Relaxed structures: AlP0.125Sb0.875/InAs on InAs(001)

Each layer is strained to the substrate's lattice, and an alloy is one quasirandom cell.

A superlattice of the two layers (Al24As24In24P4Sb20), relaxed in r2SCAN:
96
Lattice="8.6069 0 0 0 8.6069 0 0 0 36.4252" pbc="T T T"
Al 4.286 4.305 0.718
Al 0.02 4.268 0.787
Al 0.159 0.042 0.911
Al 4.161 0.008 0.852
P 2.192 0.043 2.287
Sb 6.433 0.034 2.273
Sb 2.185 4.283 2.307
Sb 6.424 4.263 2.278
Al 2.172 6.622 3.631
Al 2.295 2.011 3.763
Al 6.448 6.459 3.752
Al 6.289 2.138 3.885
Sb 0.017 2.129 5.223
P 4.267 2.119 5.236
Sb 0.036 6.481 5.228
Sb 4.277 6.473 5.249
Al 4.277 4.14 6.632
Al 4.3 0.15 6.663
Al 8.605 0.008 6.793
Al 0.02 4.297 6.756
Sb 2.183 0.022 8.277
Sb 6.42 0.025 8.277
Sb 2.183 4.278 8.274
Sb 6.424 4.279 8.275
Al 2.154 2.151 9.843
Al 2.176 6.454 9.809
Al 6.432 6.478 9.841
Al 6.457 2.13 9.875
Sb 0.026 2.123 11.409
Sb 4.283 2.123 11.41
Sb 0.025 6.486 11.406
Sb 4.281 6.49 11.407
Al 0.008 4.285 12.927
Al 4.297 4.307 12.895
Al 0.164 0.026 13.048
Al 4.156 0.003 13.021
P 2.184 0.038 14.444
Sb 6.441 0.026 14.435
Sb 2.173 4.287 14.464
Sb 6.433 4.264 14.459
Al 2.159 6.626 15.794
Al 2.298 2.006 15.927
Al 6.465 6.461 15.934
Al 6.28 2.128 16.06
Sb 0.019 2.114 17.365
P 4.257 2.106 17.367
Sb 0.047 6.491 17.4
Sb 4.27 6.48 17.383
In 4.299 0.118 19.032
In 4.259 4.167 18.965
In 0.042 4.282 19.097
In 8.604 0.02 19.173
As 6.42 4.271 20.533
As 2.187 0.028 20.628
As 6.413 0.029 20.621
As 2.188 4.269 20.614
In 6.415 6.433 22.088
In 2.188 6.451 22.116
In 2.157 2.151 22.18
In 6.449 2.172 22.15
As 8.599 6.449 23.607
As 4.31 2.158 23.696
As 8.599 2.157 23.68
As 4.309 6.448 23.679
In 4.303 4.306 25.218
In 8.606 4.321 25.188
In 4.306 8.603 25.208
In 8.603 8.589 25.18
As 2.144 4.309 26.732
As 6.462 4.309 26.73
As 2.144 8.602 26.731
As 6.462 8.602 26.729
In 2.148 2.156 28.265
In 6.457 2.152 28.255
In 2.15 6.451 28.272
In 6.456 6.454 28.261
As 4.31 2.16 29.797
As 8.6 2.16 29.795
As 4.311 6.448 29.796
As 8.6 6.448 29.796
In 8.604 0 31.308
In 4.327 4.308 31.348
In 8.584 4.305 31.34
In 4.307 8.603 31.317
As 2.146 4.313 32.839
As 2.146 8.6 32.828
As 6.462 8.601 32.847
As 6.462 4.311 32.929
In 2.152 2.15 34.339
In 6.46 2.109 34.415
In 2.132 6.459 34.371
In 6.474 6.5 34.443
As 0.042 2.121 35.931
As 4.269 2.122 35.916
As 4.268 6.493 35.929
As 0.037 6.487 36.006
